Relaxed surfaces of MnCu2Te2 (R-3m)

Miller indices refer to the conventional cell with roughly a = 4.2 Å, c = 20.6 Å. A slab's termination, or an adsorbate's site, needn't be the most stable one. Unless it was free, the lattice is the bulk crystal's, which may come from another functional.

A (0001) slab (16 Cu, 8 Mn and 16 Te atoms), relaxed in r2SCAN+rVV10:
40
Lattice="7.2655 0 0 0 8.4482 0 0 0 27.9645" pbc="T T F"
Te 4.702 0.003 8.559
Te 1.343 2.116 8.615
Te 4.702 4.227 8.559
Te 1.343 6.34 8.615
Cu 5.994 2.114 9.173
Cu 5.994 6.339 9.173
Mn 0.086 0.004 9.631
Mn 0.086 4.228 9.631
Cu 3.611 2.128 9.947
Cu 3.611 6.352 9.947
Cu 4.855 0.046 11.167
Cu 1.296 2.117 11.249
Cu 4.855 4.27 11.167
Cu 1.296 6.342 11.249
Te 0.044 0.005 12.343
Te 0.044 4.229 12.343
Te 3.7 2.148 12.474
Te 3.7 6.372 12.474
Mn 4.933 0.051 13.955
Mn 1.256 2.061 14.009
Mn 4.933 4.275 13.955
Mn 1.256 6.285 14.009
Te 2.488 4.189 15.49
Te 2.488 8.413 15.49
Te 6.145 2.107 15.621
Te 6.145 6.332 15.621
Cu 4.893 4.219 16.716
Cu 4.893 8.443 16.716
Cu 1.334 2.066 16.797
Cu 1.334 6.29 16.797
Cu 2.578 4.208 18.017
Cu 2.578 8.432 18.017
Mn 6.103 2.108 18.334
Mn 6.103 6.332 18.334
Cu 0.195 4.222 18.792
Cu 0.195 8.446 18.792
Te 4.845 4.221 19.35
Te 4.845 8.445 19.35
Te 1.486 2.109 19.405
Te 1.486 6.333 19.405

A (0001) slab (16 Cu, 8 Mn and 16 Te atoms), relaxed in r2SCAN+rVV10:
40
Lattice="7.2655 0 0 0 8.4482 0 0 0 26.4886" pbc="T T F"
Cu 1.196 2.136 7.404
Cu 4.829 4.2 7.404
Cu 1.196 6.36 7.404
Cu 4.829 8.424 7.404
Te 0.005 0.02 7.963
Te 3.638 2.092 7.963
Te 0.005 4.244 7.963
Te 3.638 6.316 7.963
Mn 4.994 0.064 9.864
Mn 1.362 2.048 9.864
Mn 4.994 4.288 9.864
Mn 1.362 6.272 9.864
Te 6.179 2.15 11.395
Te 2.546 4.186 11.395
Te 6.179 6.374 11.395
Te 2.546 8.41 11.395
Cu 4.975 0.039 12.532
Cu 1.342 2.073 12.532
Cu 4.975 4.263 12.532
Cu 1.342 6.297 12.532
Cu 2.492 0.039 13.957
Cu 6.124 2.073 13.957
Cu 2.492 4.263 13.957
Cu 6.124 6.297 13.957
Te 1.288 2.15 15.093
Te 4.92 4.186 15.093
Te 1.288 6.374 15.093
Te 4.92 8.41 15.093
Mn 2.472 0.064 16.625
Mn 6.105 2.048 16.625
Mn 2.472 4.288 16.625
Mn 6.105 6.272 16.625
Te 0.196 0.02 18.526
Te 3.829 2.092 18.526
Te 0.196 4.244 18.526
Te 3.829 6.316 18.526
Cu 6.27 2.136 19.084
Cu 2.638 4.2 19.084
Cu 6.27 6.36 19.084
Cu 2.638 8.424 19.084
